Relaxed structures from a DFT study of the asymmetric 78.6° tilt grain boundary about [110], (0 0 1)/(-7 7 2) in CsCl-type RuAl

They can include metastable forms and reference structures, such as a clean host or a free molecule. Learned potentials proposed many of the starting structures, and made any amorphous part.

A form of the boundary (161 Al and 161 Ru atoms), relaxed in r2SCAN:
322
Lattice="4.2186 0 0.0012 0 21.1982 0.0084 2.1001 -5.9309 48.552" pbc="T T T"
Al 3.164 1.054 0.007
Al 1.054 3.162 0.015
Al 3.164 5.278 0.018
Al 1.054 7.402 0.014
Al 3.163 9.532 0.006
Ru 1.055 1.058 1.509
Ru 3.164 3.168 1.514
Ru 1.055 5.28 1.508
Ru 3.164 7.4 1.498
Ru 1.055 9.531 1.483
Ru 3.164 11.663 1.471
Ru 1.056 13.794 1.465
Ru 3.164 15.919 1.468
Ru 1.055 18.039 1.48
Ru 3.164 20.149 1.495
Al 1.055 11.661 2.946
Al 3.165 13.793 2.946
Al 3.165 1.066 3.008
Al 1.054 3.167 3.011
Al 3.164 5.279 3.001
Al 1.054 7.397 2.981
Al 3.164 9.524 2.961
Al 1.055 15.923 2.956
Al 3.165 18.038 2.972
Al 1.055 20.158 2.991
Ru 1.055 9.526 4.434
Ru 3.164 11.654 4.418
Ru 1.056 13.79 4.419
Ru 3.164 15.919 4.436
Ru 1.055 1.069 4.518
Ru 3.163 3.174 4.521
Ru 1.055 5.28 4.498
Ru 3.163 7.394 4.469
Ru 1.055 18.046 4.461
Ru 3.164 20.158 4.49
Al 3.165 9.52 5.911
Al 1.054 11.66 5.885
Al 3.165 13.791 5.881
Al 1.054 15.922 5.914
Al 3.165 18.038 5.947
Al 3.165 1.072 6.023
Al 1.053 3.177 6.031
Al 3.165 5.276 6.001
Al 1.054 7.404 5.955
Al 1.055 20.163 5.994
Ru 3.163 7.41 7.429
Ru 1.056 9.553 7.386
Ru 3.163 11.662 7.35
Ru 1.055 13.79 7.359
Ru 3.163 15.896 7.4
Ru 1.056 18.017 7.43
Ru 1.056 1.083 7.538
Ru 1.056 5.296 7.498
Ru 3.164 20.151 7.472
Ru 3.163 3.175 7.55
Al 3.165 9.56 8.831
Al 1.054 11.706 8.798
Al 3.165 13.768 8.774
Al 1.054 -1.083 8.95
Al 1.054 7.469 8.89
Al 1.053 15.839 8.877
Al 3.166 17.962 8.87
Al 3.165 1.085 9.04
Al 3.165 5.285 9.008
Al 1.054 3.229 9.092
Ru 3.164 11.753 10.316
Ru 3.164 -1.094 10.43
Ru 3.163 7.517 10.382
Ru 1.055 9.724 10.356
Ru 1.056 13.775 10.352
Ru 1.058 17.845 10.366
Ru 1.055 1.076 10.55
Ru 1.055 5.408 10.489
Ru 3.16 15.596 10.558
Ru 3.164 3.194 10.688
Al 3.166 17.966 11.557
Al 1.055 -1.212 11.718
Al 1.054 7.701 11.656
Al 3.165 9.703 11.733
Al 3.165 5.446 11.928
Al 3.165 0.937 11.961
Al 1.054 11.718 11.952
Al 1.055 3.396 12.106
Ru 3.166 13.385 12.185
Al 1.056 14.769 12.655
Ru 3.165 16.157 13.107
Ru 1.056 6.083 13.379
Al 1.056 17.663 13.403
Ru 1.056 9.528 13.508
Ru 3.164 19.389 13.543
Al 3.165 7.843 13.608
Ru 3.164 3.619 13.733
Al 3.165 11.199 14.084
Al 1.055 -0.544 14.206
Ru 1.056 12.655 14.271
Ru 3.165 1.031 14.449
Ru 1.056 2.3 14.673
Al 3.166 14.118 14.737
Ru 1.057 15.659 15.019
Al 1.057 4.713 15.323
Ru 3.166 6.113 15.321
Al 3.165 17.191 15.427
Al 1.057 7.706 15.581
Ru 1.056 18.611 15.713
Ru 3.165 9.204 15.765
Al 1.056 10.697 16.05
Al 3.165 -1.182 16.09
Ru 1.056 0.301 16.446
Ru 3.165 12.186 16.421
Al 1.056 13.68 16.724
Al 3.165 1.679 16.833
Ru 1.056 3.021 17.089
Ru 3.166 15.159 17.089
Al 3.165 4.526 17.313
Al 1.056 16.632 17.423
Ru 1.055 5.934 17.506
Al 3.165 7.399 17.653
Ru 3.165 18.082 17.792
Ru 1.056 8.86 17.919
Al 1.056 -1.693 18.148
Al 3.165 10.299 18.184
Ru 3.165 -0.233 18.456
Ru 1.056 11.777 18.489
Al 3.165 13.241 18.813
Al 1.056 1.188 18.863
Ru 3.164 2.695 19.098
Ru 1.056 14.702 19.147
Al 1.055 4.166 19.403
Al 3.165 16.163 19.486
Ru 3.165 5.608 19.6
Al 1.056 7.044 19.814
Ru 1.056 17.611 19.845
Ru 3.165 8.477 20.05
Al 3.165 -2.123 20.182
Al 1.056 9.915 20.304
Ru 1.056 -0.675 20.534
Ru 3.166 11.365 20.598
Al 3.165 0.799 20.833
Al 1.057 12.814 20.891
Ru 1.055 2.268 21.154
Ru 3.167 14.271 21.221
Al 3.165 3.737 21.422
Al 1.057 15.725 21.552
Ru 1.055 5.189 21.697
Al 3.165 6.631 21.931
Ru 3.166 17.185 21.894
Al 1.056 -2.549 22.232
Ru 1.057 8.066 22.17
Al 3.166 9.503 22.421
Ru 3.165 -1.081 22.566
Ru 1.057 10.952 22.69
Al 1.056 0.391 22.888
Al 3.167 12.397 22.988
Ru 3.165 1.849 23.193
Ru 1.057 13.853 23.29
Al 1.056 3.31 23.493
Al 3.167 15.308 23.617
Ru 3.166 4.757 23.771
Ru 1.057 16.776 23.943
Al 1.057 6.205 24.036
Al 3.166 -2.956 24.277
Ru 3.166 7.643 24.277
Al 5.276 9.081 24.517
Ru 5.276 -1.489 24.611
Ru 3.167 10.53 24.782
Al 3.166 -0.021 24.936
Al 5.276 11.977 25.061
Ru 5.275 1.433 25.264
Ru 3.167 13.437 25.361
Al 3.166 2.889 25.566
Al 5.276 14.895 25.666
Ru 5.275 4.334 25.863
Ru 3.167 16.368 25.988
Al 3.166 5.783 26.132
Al 5.276 17.836 26.321
Ru 5.276 7.22 26.384
Al 3.167 8.656 26.623
Ru 3.166 -1.899 26.659
Ru 5.277 10.098 26.857
Al 5.275 -0.439 27.001
Al 3.168 11.549 27.132
Ru 3.166 1.015 27.333
Ru 5.277 13.018 27.4
Al 5.276 2.473 27.662
Al 3.168 14.488 27.721
Ru 3.166 3.922 27.955
Ru 5.277 15.961 28.02
Al 5.276 5.371 28.25
Al 3.167 17.409 28.372
Ru 3.167 6.81 28.504
Ru 5.276 -2.325 28.709
Al 5.277 8.243 28.74
Ru 3.168 9.679 28.954
Al 3.167 -0.876 29.068
Al 5.277 11.12 29.15
Ru 5.276 0.584 29.407
Ru 3.168 12.592 29.456
Al 3.167 2.045 29.741
Al 5.277 14.099 29.691
Ru 5.276 3.51 30.065
Ru 3.167 15.52 30.097
Al 3.167 4.988 30.369
Al 5.277 16.98 30.406
Ru 5.276 6.426 30.635
Ru 3.167 -2.796 30.762
Al 3.168 7.887 30.9
Ru 5.277 9.352 31.048
Al 5.277 -1.345 31.131
Al 3.168 10.761 31.241
Ru 3.167 0.128 31.465
Ru 5.277 12.266 31.464
Al 3.167 13.608 31.721
Al 5.277 1.607 31.83
Ru 3.167 3.1 32.133
Ru 5.277 14.985 32.107
Al 5.277 4.589 32.504
Al 3.167 16.469 32.464
Ru 5.277 -3.325 32.841
Ru 3.167 6.083 32.789
Al 5.276 7.58 32.973
Al 3.167 -1.904 33.126
Ru 3.167 9.174 33.233
Al 5.276 10.573 33.231
Ru 5.276 -0.372 33.535
Al 3.167 1.169 33.816
Ru 5.277 12.987 33.881
Ru 3.168 14.255 34.105
Ru 5.277 2.632 34.283
Al 5.277 15.83 34.348
Al 3.167 4.088 34.47
Ru 3.168 11.668 34.821
Al 3.168 7.444 34.946
Ru 3.168 -4.102 35.01
Ru 5.276 5.759 35.046
Al 5.277 -2.377 35.151
Ru 5.277 9.203 35.175
Ru 3.168 -0.871 35.447
Al 5.277 0.518 35.899
Ru 3.167 1.902 36.369
Al 5.277 11.891 36.448
Al 5.278 3.568 36.602
Al 3.168 9.841 36.626
Al 3.168 14.35 36.592
Al 3.168 5.584 36.821
Al 5.278 16.498 36.836
Al 5.279 7.586 36.897
Al 3.166 -2.679 36.997
Ru 3.168 12.092 37.865
Ru 3.173 -0.309 37.995
Ru 5.277 14.211 38.004
Ru 5.278 9.879 38.065
Ru 3.168 16.381 38.124
Ru 5.275 -2.558 38.187
Ru 5.277 1.512 38.202
Ru 3.169 3.533 38.237
Ru 5.278 5.562 38.198
Ru 3.169 7.769 38.172
Al 3.167 10.002 39.546
Al 5.279 12.058 39.462
Al 3.167 14.201 39.514
Al 5.278 -4.829 39.595
Al 3.166 -2.675 39.684
Al 5.28 -0.553 39.677
Al 3.168 5.727 39.723
Al 5.279 7.817 39.663
Al 3.167 1.519 39.779
Al 5.279 3.581 39.756
Ru 3.17 12.111 41.003
Ru 5.276 14.204 41.015
Ru 3.169 -4.864 41.082
Ru 5.277 -2.73 41.124
Ru 3.169 7.877 41.125
Ru 5.276 9.991 41.056
Ru 3.17 -0.609 41.154
Ru 5.277 1.496 41.195
Ru 3.17 3.624 41.203
Ru 5.277 5.734 41.167
Al 5.279 12.11 42.523
Al 3.167 14.215 42.53
Al 5.278 -4.877 42.56
Al 3.168 -2.751 42.607
Al 5.278 -0.635 42.64
Al 3.168 5.766 42.642
Al 5.279 7.882 42.599
Al 3.168 10.011 42.553
Al 3.168 1.496 42.673
Al 5.279 3.627 42.669
Ru 3.169 12.113 44.033
Ru 5.277 14.217 44.035
Ru 3.168 -4.871 44.064
Ru 5.278 -2.76 44.092
Ru 3.168 -0.632 44.117
Ru 5.277 1.496 44.135
Ru 3.169 3.633 44.136
Ru 5.278 5.761 44.12
Ru 3.169 7.892 44.084
Ru 5.278 10.007 44.056
Al 5.279 12.12 45.543
Al 3.168 14.221 45.546
Al 5.278 -4.871 45.563
Al 3.168 -2.752 45.582
Al 5.278 -0.636 45.597
Al 3.168 1.494 45.607
Al 5.278 3.626 45.607
Al 3.169 5.763 45.593
Al 5.279 7.89 45.572
Al 3.168 10.008 45.553
Ru 5.278 10.007 47.045
Ru 3.169 12.119 47.04
Ru 5.278 14.229 47.045
Ru 3.168 -4.863 47.059
Ru 5.277 -2.752 47.074
Ru 3.168 -0.633 47.085
Ru 5.277 1.492 47.088
Ru 3.168 3.624 47.083
Ru 5.278 5.756 47.07
Ru 3.169 7.886 47.056
Al 3.169 5.755 48.548
Al 5.279 7.885 48.54
Al 3.168 10.009 48.536
Al 5.279 12.124 48.539
Al 3.169 14.233 48.547
